Relaxed structures from a DFT study of CH2C(C)OH adsorbed on Cu(111)

They can include metastable forms and reference structures, such as a clean host or a free molecule. Learned potentials proposed many of the starting structures, and made any amorphous part.

A slab (C3Cu64H3O), relaxed in rev-vdW-DF2 with the first 32 atoms held:
71
Lattice="10.2041 0 0 -5.102 8.837 0 0 0 25" pbc="T T F"
Cu 1.276 0.736 6
Cu 3.826 0.736 6
Cu 6.378 0.736 6
Cu 8.929 0.736 6
Cu 0 2.946 6
Cu 2.551 2.946 6
Cu 5.102 2.946 6
Cu 7.653 2.946 6
Cu -1.276 5.155 6
Cu 1.275 5.155 6
Cu 3.826 5.155 6
Cu 6.378 5.155 6
Cu -2.551 7.364 6
Cu 0 7.364 6
Cu 2.551 7.364 6
Cu 5.102 7.364 6
Cu 0 0 8.083
Cu 2.551 0 8.083
Cu 5.102 0 8.083
Cu 7.653 0 8.083
Cu -1.276 2.209 8.083
Cu 1.275 2.209 8.083
Cu 3.826 2.209 8.083
Cu 6.378 2.209 8.083
Cu -2.551 4.418 8.083
Cu 0 4.418 8.083
Cu 2.551 4.418 8.083
Cu 5.102 4.418 8.083
Cu -3.827 6.628 8.083
Cu -1.276 6.628 8.083
Cu 1.276 6.628 8.083
Cu 3.826 6.628 8.083
Cu -0.022 1.476 10.146
Cu 2.515 1.484 10.135
Cu 5.073 1.491 10.144
Cu -1.303 3.697 10.136
Cu 3.797 3.707 10.143
Cu 6.347 3.713 10.131
Cu -2.582 5.922 10.139
Cu 5.078 5.92 10.136
Cu -1.302 8.11 10.147
Cu 7.631 1.49 10.15
Cu 1.242 3.708 10.171
Cu 0.001 5.89 10.182
Cu 2.507 5.893 10.185
Cu 1.249 8.11 10.152
Cu 3.798 8.11 10.157
Cu -3.857 8.154 10.195
Cu 3.815 0.734 12.19
Cu 8.848 0.718 12.202
Cu 6.334 0.75 12.218
Cu -0.153 2.954 12.193
Cu 2.603 2.98 12.158
Cu 5.094 2.972 12.187
Cu 7.577 2.969 12.192
Cu -1.34 5.189 12.181
Cu 3.837 5.205 12.192
Cu 6.347 5.187 12.213
Cu -2.587 7.39 12.219
Cu -0.033 7.376 12.218
Cu 2.511 7.374 12.22
Cu 5.072 7.395 12.212
Cu 1.252 0.744 12.41
Cu 1.266 5.181 12.445
C 1.201 2.374 13.428
C 1.707 3.264 14.392
C 1.311 4.66 14.465
H 0.239 4.809 14.633
H 2.915 1.957 15.066
H 1.932 5.274 15.126
O 2.635 2.867 15.302

A slab (C3Cu64H3O), relaxed in rev-vdW-DF2 with the first 32 atoms held:
71
Lattice="10.2041 0 0 -5.102 8.837 0 0 0 25" pbc="T T F"
Cu 1.276 0.736 6
Cu 3.826 0.736 6
Cu 6.378 0.736 6
Cu 8.929 0.736 6
Cu 0 2.946 6
Cu 2.551 2.946 6
Cu 5.102 2.946 6
Cu 7.653 2.946 6
Cu -1.276 5.155 6
Cu 1.275 5.155 6
Cu 3.826 5.155 6
Cu 6.378 5.155 6
Cu -2.551 7.364 6
Cu 0 7.364 6
Cu 2.551 7.364 6
Cu 5.102 7.364 6
Cu 0 0 8.083
Cu 2.551 0 8.083
Cu 5.102 0 8.083
Cu 7.653 0 8.083
Cu -1.276 2.209 8.083
Cu 1.275 2.209 8.083
Cu 3.826 2.209 8.083
Cu 6.378 2.209 8.083
Cu -2.551 4.418 8.083
Cu 0 4.418 8.083
Cu 2.551 4.418 8.083
Cu 5.102 4.418 8.083
Cu -3.827 6.628 8.083
Cu -1.276 6.628 8.083
Cu 1.276 6.628 8.083
Cu 3.826 6.628 8.083
Cu 3.793 3.704 10.145
Cu -2.581 5.91 10.144
Cu -3.852 8.115 10.137
Cu -1.308 8.116 10.143
Cu 1.249 8.115 10.149
Cu -0.025 1.489 10.154
Cu 2.516 1.5 10.159
Cu 5.067 1.494 10.151
Cu 7.625 1.491 10.155
Cu -1.3 3.698 10.151
Cu 1.253 3.701 10.152
Cu 6.343 3.701 10.153
Cu -0.007 5.897 10.173
Cu 2.525 5.903 10.151
Cu 5.057 5.908 10.171
Cu 3.8 8.116 10.153
Cu 1.231 0.736 12.207
Cu 3.789 0.742 12.21
Cu 6.337 0.76 12.217
Cu 8.887 0.762 12.217
Cu -0.054 2.953 12.212
Cu 5.068 2.965 12.214
Cu 7.614 2.971 12.216
Cu -1.321 5.181 12.208
Cu 6.35 5.183 12.208
Cu -2.589 7.385 12.217
Cu -0.047 7.395 12.209
Cu 2.515 7.415 12.203
Cu 5.077 7.405 12.207
Cu 2.499 2.896 12.261
Cu 1.222 5.198 12.315
Cu 3.82 5.229 12.292
C 2.556 4.374 13.471
H 2.386 2.467 14.855
C 2.52 4.369 14.908
H 2.661 6.471 15.189
O 2.418 3.162 15.545
C 2.574 5.499 15.668
H 2.525 5.44 16.755

A slab (C3Cu64H3O), relaxed in rev-vdW-DF2 with the first 32 atoms held:
71
Lattice="10.2041 0 0 -5.102 8.837 0 0 0 25" pbc="T T F"
Cu 1.276 0.736 6
Cu 3.826 0.736 6
Cu 6.378 0.736 6
Cu 8.929 0.736 6
Cu 0 2.946 6
Cu 2.551 2.946 6
Cu 5.102 2.946 6
Cu 7.653 2.946 6
Cu -1.276 5.155 6
Cu 1.275 5.155 6
Cu 3.826 5.155 6
Cu 6.378 5.155 6
Cu -2.551 7.364 6
Cu 0 7.364 6
Cu 2.551 7.364 6
Cu 5.102 7.364 6
Cu 0 0 8.083
Cu 2.551 0 8.083
Cu 5.102 0 8.083
Cu 7.653 0 8.083
Cu -1.276 2.209 8.083
Cu 1.275 2.209 8.083
Cu 3.826 2.209 8.083
Cu 6.378 2.209 8.083
Cu -2.551 4.418 8.083
Cu 0 4.418 8.083
Cu 2.551 4.418 8.083
Cu 5.102 4.418 8.083
Cu -3.827 6.628 8.083
Cu -1.276 6.628 8.083
Cu 1.276 6.628 8.083
Cu 3.826 6.628 8.083
Cu -0.036 1.484 10.135
Cu 2.522 1.49 10.144
Cu 7.632 1.475 10.147
Cu 1.247 3.707 10.142
Cu 3.796 3.713 10.131
Cu 6.351 3.696 10.136
Cu 2.528 5.92 10.136
Cu 5.072 5.921 10.139
Cu -3.852 8.109 10.147
Cu 5.081 1.49 10.15
Cu -1.309 3.707 10.171
Cu -2.55 5.889 10.183
Cu -0.044 5.893 10.185
Cu -1.301 8.11 10.152
Cu 1.248 8.11 10.157
Cu 3.797 8.153 10.195
Cu 1.265 0.732 12.189
Cu 3.784 0.75 12.218
Cu 6.298 0.717 12.202
Cu 0.053 2.978 12.157
Cu 2.544 2.971 12.187
Cu 5.027 2.968 12.193
Cu 7.502 2.954 12.196
Cu 1.287 5.204 12.192
Cu 3.797 5.186 12.213
Cu 6.315 5.187 12.182
Cu -2.583 7.375 12.219
Cu -0.039 7.374 12.22
Cu 2.522 7.394 12.211
Cu 5.068 7.389 12.219
Cu 8.906 0.741 12.408
Cu -1.281 5.178 12.445
C -1.348 2.369 13.427
C -0.832 3.253 14.391
C -1.212 4.654 14.464
H -2.283 4.813 14.637
H 0.366 1.934 15.062
H -0.583 5.26 15.123
O 0.093 2.846 15.299

A slab (C3Cu64H3O), relaxed in rev-vdW-DF2 with the first 32 atoms held:
71
Lattice="10.2041 0 0 -5.102 8.837 0 0 0 25" pbc="T T F"
Cu 1.276 0.736 6
Cu 3.826 0.736 6
Cu 6.378 0.736 6
Cu 8.929 0.736 6
Cu 0 2.946 6
Cu 2.551 2.946 6
Cu 5.102 2.946 6
Cu 7.653 2.946 6
Cu -1.276 5.155 6
Cu 1.275 5.155 6
Cu 3.826 5.155 6
Cu 6.378 5.155 6
Cu -2.551 7.364 6
Cu 0 7.364 6
Cu 2.551 7.364 6
Cu 5.102 7.364 6
Cu 0 0 8.083
Cu 2.551 0 8.083
Cu 5.102 0 8.083
Cu 7.653 0 8.083
Cu -1.276 2.209 8.083
Cu 1.275 2.209 8.083
Cu 3.826 2.209 8.083
Cu 6.378 2.209 8.083
Cu -2.551 4.418 8.083
Cu 0 4.418 8.083
Cu 2.551 4.418 8.083
Cu 5.102 4.418 8.083
Cu -3.827 6.628 8.083
Cu -1.276 6.628 8.083
Cu 1.276 6.628 8.083
Cu 3.826 6.628 8.083
Cu -0.038 1.487 10.136
Cu 2.52 1.49 10.149
Cu 1.245 3.702 10.146
Cu 6.346 3.696 10.148
Cu 2.524 5.917 10.132
Cu -3.855 8.113 10.141
Cu 1.243 8.112 10.143
Cu 3.792 8.118 10.137
Cu 5.08 1.491 10.157
Cu 7.619 1.502 10.154
Cu -1.316 3.722 10.186
Cu 3.806 3.699 10.157
Cu -2.574 5.889 10.182
Cu -0.045 5.905 10.171
Cu 5.092 5.897 10.169
Cu -1.299 8.112 10.151
Cu 6.328 0.732 12.197
Cu 8.891 0.743 12.208
Cu 1.231 0.759 12.219
Cu 3.779 0.758 12.208
Cu -0.013 2.939 12.171
Cu 5.029 2.942 12.218
Cu 2.509 2.964 12.22
Cu 1.275 5.177 12.185
Cu 3.772 5.18 12.202
Cu -2.615 7.429 12.177
Cu -0.02 7.408 12.225
Cu 2.517 7.388 12.208
Cu 5.044 7.404 12.207
Cu 7.588 2.875 12.262
Cu 6.277 5.214 12.304
Cu -1.236 5.272 12.355
C 7.486 4.337 13.468
C -1.753 4.678 14.438
C -1.22 5.996 14.488
H -1.925 6.827 14.472
H -1.436 2.856 14.871
H -0.291 6.157 15.036
O -1.127 3.732 15.189

A slab (C3Cu64H3O), relaxed in rev-vdW-DF2 with the first 32 atoms held:
71
Lattice="10.2041 0 0 -5.102 8.837 0 0 0 25" pbc="T T F"
Cu 1.276 0.736 6
Cu 3.826 0.736 6
Cu 6.378 0.736 6
Cu 8.929 0.736 6
Cu 0 2.946 6
Cu 2.551 2.946 6
Cu 5.102 2.946 6
Cu 7.653 2.946 6
Cu -1.276 5.155 6
Cu 1.275 5.155 6
Cu 3.826 5.155 6
Cu 6.378 5.155 6
Cu -2.551 7.364 6
Cu 0 7.364 6
Cu 2.551 7.364 6
Cu 5.102 7.364 6
Cu 0 0 8.083
Cu 2.551 0 8.083
Cu 5.102 0 8.083
Cu 7.653 0 8.083
Cu -1.276 2.209 8.083
Cu 1.275 2.209 8.083
Cu 3.826 2.209 8.083
Cu 6.378 2.209 8.083
Cu -2.551 4.418 8.083
Cu 0 4.418 8.083
Cu 2.551 4.418 8.083
Cu 5.102 4.418 8.083
Cu -3.827 6.628 8.083
Cu -1.276 6.628 8.083
Cu 1.276 6.628 8.083
Cu 3.826 6.628 8.083
Cu 7.622 1.493 10.132
Cu -1.302 3.695 10.148
Cu 1.25 3.699 10.146
Cu 3.786 3.698 10.143
Cu 6.336 3.693 10.133
Cu -2.576 5.908 10.15
Cu 5.074 5.903 10.13
Cu -1.295 8.122 10.144
Cu 3.799 8.12 10.134
Cu -0.012 1.478 10.179
Cu 2.49 1.474 10.182
Cu 5.061 1.485 10.15
Cu -0.023 5.909 10.152
Cu 2.522 5.929 10.178
Cu -3.853 8.128 10.164
Cu 1.281 8.11 10.189
Cu 3.778 0.753 12.216
Cu 6.292 0.784 12.207
Cu 8.831 0.852 12.199
Cu -0.035 3.004 12.187
Cu 2.501 2.966 12.209
Cu 5.051 2.971 12.209
Cu 7.596 3 12.19
Cu 3.781 5.136 12.208
Cu -1.305 5.178 12.22
Cu 1.24 5.183 12.212
Cu 6.351 5.159 12.188
Cu 5.091 7.322 12.157
Cu -2.543 7.366 12.19
Cu -0.018 7.382 12.213
Cu 1.252 0.747 12.436
Cu 2.515 7.353 12.434
C 3.89 8.242 13.45
C 4.927 8.227 14.396
C 0.849 0.422 14.454
H 0.459 1.425 14.657
H 1.706 0.17 15.087
H 4.393 6.53 15.075
O 5.049 7.222 15.303
